Relaxed structures: I41/amd Sn(100) on Pm-3m TmIn3(111)

2 cells of Sn(100) on 1 of TmIn3(111), with [01-1] along [10-1]; the film is strained by +1.1% and −4.4% in the plane and +1.9% along its normal. The learned potential PET-MAD placed the film on the substrate, for up to three pairs of terminations. DFT then relaxed up to 6 Å on each side of the interface, with the rest of the substrate held and the rest of the film rigid, and the same atoms of each slab alone.

The interface (In15Sn16Tm5), relaxed in r2SCAN+rVV10:
36
Lattice="6.4407 0 0 -3.2204 5.5778 0 0 0 35.84" pbc="T T F"
In 1.623 0.941 6.673
In 4.816 0.94 6.675
In 3.223 3.693 6.676
Tm -0.001 3.72 6.889
In 3.218 0.028 9.432
In 1.629 2.777 9.436
In 4.807 2.777 9.436
Tm -3.22 5.576 9.518
In 0 1.859 12.12
Tm 3.22 1.859 12.12
In -1.61 4.648 12.12
In 1.61 4.648 12.12
Tm -0.003 3.71 14.716
In 1.6 0.923 14.777
In 4.841 0.921 14.756
In 3.216 3.736 14.769
In 3.218 0.01 17.37
In 1.641 2.769 17.429
In 4.782 2.757 17.387
Tm 6.432 0.007 17.478
Sn -0.055 1.989 20.109
Sn 1.489 4.836 20.126
Sn -1.505 4.855 20.129
Sn 3.209 2.236 20.361
Sn -1.711 5.009 23.149
Sn -0.074 2.159 23.171
Sn 1.633 4.747 23.167
Sn 3.289 1.98 23.287
Sn 0.05 1.954 26.214
Sn 3.124 2.206 26.213
Sn -1.56 4.742 26.214
Sn 1.514 4.995 26.213
Sn 3.257 1.984 29.185
Sn -0.079 2.183 29.188
Sn 1.647 4.773 29.185
Sn -1.689 4.972 29.188

The strained slab of I41/amd Sn(100) alone (Sn16), relaxed in r2SCAN+rVV10:
16
Lattice="6.4407 0 0 -3.2204 5.5778 0 0 0 22.4" pbc="T T F"
Sn -0.027 2.058 6.715
Sn 3.162 2.074 6.714
Sn -1.638 4.843 6.715
Sn 1.555 4.867 6.715
Sn 3.225 2.021 9.686
Sn -0.087 2.11 9.686
Sn 1.614 4.805 9.686
Sn -1.694 4.901 9.686
Sn 0.033 1.934 12.687
Sn 3.107 2.187 12.686
Sn -1.577 4.723 12.687
Sn 1.497 4.976 12.686
Sn 3.24 1.965 15.657
Sn -0.097 2.164 15.661
Sn 1.629 4.754 15.657
Sn -1.707 4.953 15.661
